Relaxed structures: LaAuGe

Films of LaAuGe with (11-20) faces were cut to different thicknesses. Each has the bulk's composition, and bare surfaces. Indices refer to the conventional cell of the ordered crystal (P-6m2). The in-plane lattice was held at the bulk's, and all atoms relaxed.

The (11-20) surface of LaAuGe (P-6m2), 4.4 Å film, relaxed in r2SCAN:
6
Lattice="7.6858 0 0 0 4.2466 0 0 0 15.2082" pbc="T T F"
Au 1.261 2.123 6.485
Ge 6.361 2.123 6.465
La 3.907 0 6.78
La 0.064 0 8.428
Ge 2.518 2.123 8.743
Au 5.104 2.123 8.724

The (11-20) surface of LaAuGe (P-6m2), 4.4 Å film, relaxed in PBEsol:
6
Lattice="7.6581 0 0 0 4.1156 0 0 0 15.2082" pbc="T T F"
Ge 6.37 2.058 6.36
Au 1.278 2.058 6.564
La 3.838 0 6.772
La 0.009 0 8.437
Au 5.107 2.058 8.644
Ge 2.541 2.058 8.848

The (11-20) surface of LaAuGe (P-6m2), 6.6 Å film, relaxed in r2SCAN:
9
Lattice="7.6858 0 0 0 4.2466 0 0 0 17.4164" pbc="T T F"
Ge 6.261 2.123 6.288
La 3.95 0 6.677
Au 1.091 2.123 6.666
La 0.021 0 8.708
Ge 2.757 2.123 8.708
Au 5.362 2.123 8.708
La 3.95 0 10.739
Au 1.091 2.123 10.751
Ge 6.261 2.123 11.128

The (11-20) surface of LaAuGe (P-6m2), 6.6 Å film, relaxed in PBEsol:
9
Lattice="7.6581 0 0 0 4.1156 0 0 0 17.4164" pbc="T T F"
Ge 6.267 2.058 6.273
La 3.895 0 6.691
Au 1.114 2.058 6.653
La 0.025 0 8.708
Ge 2.728 2.058 8.708
Au 5.328 2.058 8.708
La 3.895 0 10.726
Au 1.114 2.058 10.763
Ge 6.267 2.058 11.143

The (11-20) surface of LaAuGe (P-6m2), 8.8 Å film, relaxed in r2SCAN:
12
Lattice="7.6858 0 0 0 4.2466 0 0 0 19.6246" pbc="T T F"
Ge 6.233 2.123 6.362
La 3.932 0 6.654
Au 1.043 2.123 6.662
La 0.041 0 8.736
Ge 2.694 2.123 8.65
Au 5.271 2.123 8.77
La 3.884 0 10.888
Au 1.428 2.123 10.855
Ge 6.537 2.123 10.974
La 0.089 0 12.97
Au 4.886 2.123 12.963
Ge 2.39 2.123 13.262

The (11-20) surface of LaAuGe (P-6m2), 8.8 Å film, relaxed in PBEsol:
12
Lattice="7.6581 0 0 0 4.1156 0 0 0 19.6246" pbc="T T F"
Ge 6.244 2.058 6.283
La 3.853 0 6.695
Au 1.054 2.058 6.677
Ge 2.671 2.058 8.697
Au 5.257 2.058 8.7
La 0.066 0 8.776
La 3.895 0 10.849
Au 1.428 2.058 10.925
Ge 6.5 2.058 10.928
La 0.024 0 12.93
Au 4.883 2.058 12.948
Ge 2.415 2.058 13.341

The (11-20) surface of LaAuGe (P-6m2), 11.0 Å film, relaxed in r2SCAN:
15
Lattice="7.6858 0 0 0 4.2466 0 0 0 21.8328" pbc="T T F"
Ge 6.223 2.123 6.267
La 3.863 0 6.666
Au 1.036 2.123 6.656
La 0.03 0 8.727
Ge 2.674 2.123 8.71
Au 5.266 2.123 8.678
La 3.951 0 10.916
Au 1.357 2.123 10.916
Ge 6.464 2.123 10.916
La 0.03 0 13.106
Ge 2.674 2.123 13.123
Au 5.266 2.123 13.155
La 3.863 0 15.167
Au 1.036 2.123 15.177
Ge 6.223 2.123 15.566

The (11-20) surface of LaAuGe (P-6m2), 11.0 Å film, relaxed in PBEsol:
15
Lattice="7.6581 0 0 0 4.1156 0 0 0 21.8328" pbc="T T F"
Ge 6.225 2.058 6.249
La 3.808 0 6.705
Au 1.053 2.058 6.672
Ge 2.665 2.058 8.734
Au 5.252 2.058 8.664
La 0.041 0 8.758
La 3.927 0 10.916
Au 1.34 2.058 10.916
Ge 6.424 2.058 10.916
La 0.041 0 13.074
Ge 2.665 2.058 13.098
Au 5.252 2.058 13.168
La 3.808 0 15.128
Au 1.053 2.058 15.16
Ge 6.225 2.058 15.584
